Relaxed point defects in Ag2In2Cd2Hg4TeS9 (C2)

Each is one defect in a periodic cell, named by the atoms that it adds and removes. Nearby atoms may have rearranged, and its site needn't be the most stable one. Unless it was free, the lattice is the bulk crystal's, which may come from another functional.

One Ag vacancy (Ag7Cd8Hg16In8S36Te4), relaxed in r2SCAN+rVV10:
79
Lattice="0 -11.9206 0 0.0177 5.9603 -11.8572 14.5836 14.9007 -23.7109" pbc="T T T"
S 14.593 7.497 -32.602
S 14.555 13.484 -32.593
Hg 12.981 17.913 -31.296
Hg 12.925 12.136 -31.103
Te 14.563 10.389 -29.679
S 11.322 13.481 -29.699
S 11.509 7.407 -29.629
Te 14.571 16.346 -29.625
In 10.117 5.903 -28.214
In 10.156 11.91 -28.194
Hg 12.863 8.864 -28.064
Hg 12.776 14.785 -28.135
S 11.503 4.533 -26.652
S 11.505 10.499 -26.652
S 14.573 13.499 -26.726
Hg 13.046 6.076 -25.276
Hg 13.096 12.035 -25.272
Ag 10.102 2.965 -25.198
Ag 10.096 8.941 -25.181
S 8.724 4.478 -23.678
S 11.495 7.407 -23.692
Te 14.532 10.31 -23.662
S 8.719 10.454 -23.67
S 11.509 13.368 -23.693
Cd 7.302 2.965 -22.21
In 10.095 5.945 -22.233
Cd 7.382 8.887 -22.153
In 10.149 11.881 -22.238
Hg 12.853 2.919 -22.095
Hg 12.715 8.901 -22.006
S 8.747 1.434 -20.801
S 5.894 4.435 -20.689
S 11.481 4.531 -20.717
S 8.88 7.459 -20.734
S 5.885 10.374 -20.708
S 11.319 10.432 -20.616
Ag 10.073 2.969 -19.255
Cd 7.394 6.006 -19.324
Cd 7.393 -0.079 -19.247
S 5.929 1.496 -17.846
S 5.922 7.476 -17.833
S 8.838 10.369 -17.816
S 8.709 4.494 -17.737
Ag 4.562 0.003 -16.313
Cd 7.305 2.96 -16.286
Ag 4.556 5.959 -16.332
Cd 7.364 8.974 -16.34
S 8.761 1.433 -14.871
S 8.738 7.396 -14.867
S 3.135 7.512 -14.867
S 5.876 -1.553 -14.786
S 3.134 1.546 -14.845
S 5.857 4.415 -14.778
Hg 1.729 5.889 -13.487
Hg 1.739 -0.043 -13.423
Cd 7.317 -0.014 -13.362
Cd 7.312 5.948 -13.357
In 4.485 -3.003 -13.325
In 4.494 2.951 -13.306
Te 0.03 -4.543 -11.855
S 5.881 -4.454 -11.898
S 3.13 -1.517 -11.865
S 5.922 1.524 -11.888
S 3.103 4.437 -11.885
Ag 4.555 0.005 -10.378
Ag 4.526 5.936 -10.375
Hg 1.541 -2.84 -10.28
Hg 1.558 3.066 -10.318
S 3.122 -4.402 -8.928
S 3.116 1.537 -8.915
Hg 1.719 -6.025 -7.537
Hg 1.688 -0.064 -7.511
In 4.496 -3.007 -7.393
In 4.487 2.95 -7.396
S 3.121 -7.465 -5.96
S 3.116 -1.521 -5.957
Hg 1.566 -8.803 -4.384
Hg 1.558 -2.885 -4.389
S 0.019 -7.36 -2.964
